Relaxed structures from a DFT study of Al on La's site next to F on O's site in La2O3 (P-3m1)

They can include metastable forms and reference structures, such as a clean host or a free molecule. Learned potentials proposed many of the starting structures, and made any amorphous part.

A periodic cell (AlFLa47O71, charge +1), relaxed in HSE06:
120
Lattice="0 13.5758 0 11.757 -6.7879 0 0 -6.7879 -12.2783" pbc="T T T"
Al 5.879 -5.624 -11.581
O 9.807 -7.929 -11.427
O 0.042 -4.544 -11.363
O 11.716 -4.544 -11.363
O 1.98 -1.146 -11.387
O 5.879 -1.14 -11.399
O 9.778 -1.146 -11.387
O 3.917 2.316 -11.359
O 7.84 2.316 -11.359
O 1.951 5.646 -11.427
O 5.879 -7.404 -11.341
O 4.35 -4.718 -11.327
O 7.407 -4.718 -11.327
La 3.92 -2.295 -10.773
La 7.838 -2.295 -10.773
La 11.749 -9.054 -10.742
La 7.796 -8.928 -10.728
La 2.078 -5.677 -10.719
La 9.679 -5.676 -10.72
La 1.951 1.145 -10.734
La 5.879 1.143 -10.74
La 9.807 1.145 -10.734
La 0.009 4.522 -10.742
La 3.962 4.647 -10.728
O 2.129 -3.479 -9.312
O 9.629 -3.479 -9.313
O 5.879 3.61 -9.309
O 9.811 -10.184 -9.192
O 0.016 -0.025 -9.197
O 3.948 -0.023 -9.227
O 7.809 -0.024 -9.227
O 11.742 -0.024 -9.197
O 1.947 3.392 -9.192
O 3.601 -6.912 -9.085
O 8.157 -6.912 -9.086
F 5.879 -3.12 -9.142
La 9.833 -7.927 -7.689
La 3.857 -4.595 -7.707
La 7.9 -4.595 -7.707
La 1.996 -1.138 -7.717
La 9.762 -1.138 -7.717
La 5.879 -1.037 -7.672
La 0.02 2.227 -7.694
La 11.738 2.227 -7.694
La 3.884 2.318 -7.709
La 7.873 2.318 -7.709
La 1.925 5.649 -7.688
La 5.879 5.698 -7.749
O 5.879 -5.613 -7.117
O 0.08 -2.318 -7.054
O 3.951 -2.295 -7.066
O 7.806 -2.295 -7.067
O 11.678 -2.318 -7.054
O 5.879 1.225 -7.073
O 9.833 -5.641 -6.977
O 1.981 1.124 -7.049
O 9.777 1.125 -7.049
O 3.935 4.532 -7.017
O 7.823 4.532 -7.017
O 1.925 7.935 -6.977
O 3.908 -4.552 -5.26
O 7.85 -4.552 -5.26
O 1.975 -1.139 -5.283
O 5.879 -1.075 -5.258
O 9.783 -1.139 -5.283
O 5.879 5.714 -5.297
O 9.837 -7.924 -5.207
O 0.019 2.251 -5.226
O 3.911 2.283 -5.245
O 7.847 2.283 -5.245
O 11.738 2.25 -5.226
O 1.921 5.652 -5.206
La 9.811 -5.655 -4.569
La 5.879 -5.638 -4.605
La 0.033 -2.282 -4.603
La 3.921 -2.279 -4.635
La 7.837 -2.278 -4.635
La 11.724 -2.282 -4.604
La 1.971 1.111 -4.602
La 9.787 1.111 -4.602
La 5.879 1.181 -4.635
La 3.933 4.567 -4.621
La 7.825 4.567 -4.621
La 1.947 7.921 -4.569
O 5.879 -3.353 -3.101
O 9.76 -3.363 -3.067
O 3.886 0.001 -3.097
O 7.872 0.001 -3.098
O 5.879 3.47 -3.116
O 1.998 10.213 -3.066
O 0.062 0.004 -3.018
O 11.695 0.005 -3.018
O 1.978 3.369 -3.021
O 9.78 3.369 -3.022
O 3.942 6.768 -3.044
O 7.816 6.769 -3.045
La 5.879 -1.126 -1.687
La 3.891 2.293 -1.679
La 7.867 2.294 -1.679
La 1.97 -1.126 -1.56
La 9.788 -1.125 -1.56
La 1.952 5.656 -1.554
La 5.879 5.671 -1.561
La 9.806 5.656 -1.554
La 7.845 -4.496 -1.52
La 0.039 2.251 -1.521
La 11.718 2.251 -1.521
La 3.913 9.079 -1.52
O 5.879 1.158 -1.111
O 9.801 -5.647 -0.889
O 3.996 -2.218 -0.865
O 7.762 -2.218 -0.865
O 9.716 1.169 -0.85
O 0.001 4.517 -0.891
O 3.904 4.483 -0.87
O 7.854 4.483 -0.87
O 1.957 7.929 -0.889
O 5.879 7.938 -0.878
O -0.001 11.305 -0.891
O 2.041 1.169 -0.85

A periodic cell (AlFLa47O71, charge +1), relaxed in DD-r2SCAN (22.5% exact exchange):
120
Lattice="0 13.59 0 11.7693 -6.795 0 0 -6.795 -12.2225" pbc="T T T"
Al 5.884 -5.634 -11.513
O 9.814 -7.937 -11.378
O 1.955 5.653 -11.378
O 5.884 -7.409 -11.279
O 4.361 -4.729 -11.258
O 7.408 -4.729 -11.258
O 0.04 -4.551 -11.315
O 11.729 -4.551 -11.315
O 1.983 -1.149 -11.333
O 5.884 -1.148 -11.338
O 9.786 -1.149 -11.333
O 3.92 2.316 -11.307
O 7.849 2.316 -11.307
La 11.759 -9.065 -10.69
La 7.806 -8.942 -10.677
La 2.073 -5.686 -10.671
La 9.695 -5.686 -10.671
La 3.923 -2.301 -10.718
La 7.845 -2.301 -10.718
La 1.953 1.144 -10.685
La 5.884 1.146 -10.684
La 9.816 1.144 -10.685
La 0.009 4.525 -10.69
La 3.962 4.648 -10.677
O 2.106 -3.477 -9.268
O 9.662 -3.477 -9.268
O 5.884 3.585 -9.265
O 9.817 -10.184 -9.164
O 0.001 -0.022 -9.169
O 3.95 -0.026 -9.19
O 7.818 -0.026 -9.191
O 11.767 -0.022 -9.169
O 1.952 3.406 -9.164
F 5.884 -3.142 -9.097
O 3.621 -6.919 -9.043
O 8.148 -6.919 -9.043
La 9.841 -7.937 -7.658
La 3.868 -4.605 -7.689
La 7.901 -4.605 -7.689
La 1.996 -1.142 -7.694
La 9.772 -1.142 -7.694
La 0.011 2.232 -7.673
La 11.757 2.232 -7.673
La 3.892 2.319 -7.688
La 7.876 2.319 -7.688
La 1.928 5.653 -7.658
La 5.884 5.708 -7.73
La 5.884 -1.042 -7.649
O 5.884 -5.621 -7.085
O 7.814 -2.301 -7.05
O 9.839 -5.647 -6.955
O 0.076 -2.317 -7.029
O 3.955 -2.301 -7.05
O 11.692 -2.317 -7.029
O 1.978 1.126 -7.034
O 9.79 1.126 -7.034
O 5.884 1.219 -7.05
O 3.939 4.534 -6.994
O 7.829 4.534 -6.994
O 1.929 7.943 -6.955
O 1.979 -1.141 -5.26
O 9.789 -1.141 -5.26
O 5.884 5.716 -5.273
O 9.843 -7.932 -5.182
O 3.912 -4.558 -5.238
O 7.856 -4.558 -5.238
O 5.884 -1.083 -5.235
O 0.016 2.254 -5.206
O 3.915 2.281 -5.223
O 7.854 2.281 -5.223
O 11.752 2.254 -5.206
O 1.925 5.658 -5.182
La 5.884 -5.647 -4.582
La 0.031 -2.283 -4.579
La 3.925 -2.285 -4.615
La 7.844 -2.285 -4.615
La 11.738 -2.283 -4.579
La 1.969 1.114 -4.587
La 9.799 1.114 -4.587
La 5.884 1.177 -4.612
La 3.936 4.568 -4.6
La 7.832 4.568 -4.6
La 9.819 -5.66 -4.547
La 1.949 7.93 -4.547
O 5.884 -3.367 -3.087
O 9.771 -3.369 -3.056
O 3.897 0.001 -3.084
O 7.871 0.001 -3.084
O 5.884 3.463 -3.1
O 1.998 10.22 -3.055
O 0.06 0.004 -3.014
O 11.708 0.004 -3.014
O 1.976 3.375 -3.02
O 9.792 3.375 -3.02
O 3.946 6.776 -3.032
O 7.823 6.776 -3.032
La 5.884 -1.125 -1.682
La 3.9 2.291 -1.676
La 7.869 2.291 -1.676
La 1.972 -1.128 -1.563
La 9.796 -1.128 -1.563
La 1.954 5.66 -1.557
La 5.884 5.673 -1.557
La 9.814 5.66 -1.557
La 7.85 -4.504 -1.523
La 0.036 2.253 -1.526
La 11.732 2.253 -1.526
La 3.919 9.086 -1.523
O 5.884 1.159 -1.093
O 9.81 -5.656 -0.895
O 4 -2.222 -0.868
O 7.768 -2.222 -0.868
O 2.043 1.17 -0.855
O 9.725 1.171 -0.855
O 0 4.522 -0.897
O 3.908 4.483 -0.87
O 7.86 4.483 -0.87
O 1.958 7.934 -0.895
O 5.884 7.941 -0.878
O -0.001 11.317 -0.897

A periodic cell (AlFLa47O71, charge +1), relaxed in r2SCAN:
120
Lattice="0 13.632 0 11.8057 -6.816 0 0 -6.816 -12.2535" pbc="T T T"
Al 5.902 -5.651 -11.535
O 9.842 -7.961 -11.406
O 1.988 -1.152 -11.363
O 5.902 -1.154 -11.366
O 9.817 -1.152 -11.363
O 1.963 5.671 -11.406
O 5.902 -7.435 -11.297
O 4.371 -4.742 -11.278
O 7.433 -4.742 -11.278
O 0.039 -4.565 -11.345
O 11.766 -4.565 -11.345
O 3.931 2.323 -11.337
O 7.874 2.323 -11.337
La 11.795 -9.093 -10.716
La 7.829 -8.971 -10.704
La 2.078 -5.702 -10.697
La 9.727 -5.702 -10.697
La 3.935 -2.31 -10.744
La 7.87 -2.31 -10.744
La 1.959 1.147 -10.711
La 5.902 1.149 -10.709
La 9.846 1.147 -10.711
La 0.01 4.539 -10.716
La 3.976 4.661 -10.704
O 2.108 -3.486 -9.292
O 9.697 -3.486 -9.292
O 5.902 3.593 -9.29
O 9.847 -10.216 -9.187
O -0.001 -0.021 -9.194
O 3.962 -0.025 -9.213
O 7.842 -0.025 -9.213
O 1.958 3.417 -9.187
O 0 6.795 -9.194
O 3.633 -6.939 -9.061
O 8.172 -6.939 -9.061
F 5.902 -3.158 -9.116
La 5.902 5.726 -7.753
La 9.871 -7.961 -7.68
La 3.881 -4.619 -7.713
La 7.924 -4.619 -7.713
La 2.002 -1.145 -7.716
La 9.803 -1.145 -7.716
La 5.902 -1.047 -7.671
La 0.011 2.24 -7.695
La 11.794 2.24 -7.695
La 3.903 2.325 -7.71
La 7.901 2.325 -7.71
La 1.934 5.671 -7.68
O 5.902 -5.639 -7.104
O 3.966 -2.308 -7.068
O 7.839 -2.308 -7.068
O 1.984 1.13 -7.052
O 9.821 1.13 -7.052
O 5.902 1.223 -7.067
O 9.87 -5.663 -6.973
O 0.076 -2.323 -7.046
O 11.729 -2.323 -7.046
O 3.952 4.547 -7.013
O 7.852 4.547 -7.013
O 1.935 7.969 -6.973
O 3.925 -4.573 -5.253
O 7.88 -4.573 -5.253
O 1.986 -1.144 -5.274
O 9.819 -1.144 -5.274
O 5.902 5.733 -5.288
O 9.874 -7.956 -5.194
O 5.902 -1.087 -5.249
O 0.016 2.261 -5.218
O 3.926 2.289 -5.236
O 7.879 2.289 -5.236
O 11.789 2.261 -5.218
O 1.931 5.676 -5.194
La 5.902 -5.665 -4.592
La 9.849 -5.677 -4.557
La 0.032 -2.289 -4.589
La 3.936 -2.293 -4.626
La 7.868 -2.293 -4.626
La 11.773 -2.289 -4.589
La 1.975 1.117 -4.597
La 9.83 1.117 -4.597
La 5.902 1.18 -4.623
La 3.949 4.582 -4.611
La 7.856 4.582 -4.611
La 1.956 7.955 -4.557
O 5.902 -3.38 -3.096
O 9.799 -3.379 -3.065
O 3.91 0.001 -3.091
O 7.895 0.001 -3.091
O 5.902 3.475 -3.108
O 2.006 10.253 -3.065
O 0.063 0.004 -3.021
O 11.742 0.004 -3.021
O 1.982 3.386 -3.025
O 9.823 3.386 -3.025
O 3.96 6.796 -3.039
O 7.845 6.796 -3.039
La 5.902 -1.128 -1.69
La 3.911 2.298 -1.683
La 7.894 2.298 -1.684
La 1.98 -1.131 -1.569
La 9.825 -1.131 -1.569
La 1.96 5.676 -1.564
La 5.902 5.691 -1.563
La 9.845 5.676 -1.564
La 7.874 -4.519 -1.529
La 0.037 2.26 -1.533
La 11.768 2.26 -1.533
La 3.931 9.113 -1.529
O 5.902 1.162 -1.094
O 9.841 -5.674 -0.899
O 11.804 -2.28 -0.9
O 4.014 -2.229 -0.871
O 7.791 -2.229 -0.871
O 2.05 1.174 -0.857
O 9.755 1.174 -0.857
O 3.92 4.496 -0.872
O 7.885 4.496 -0.872
O 1.964 7.958 -0.899
O 5.902 7.965 -0.879
O 0.001 11.353 -0.9
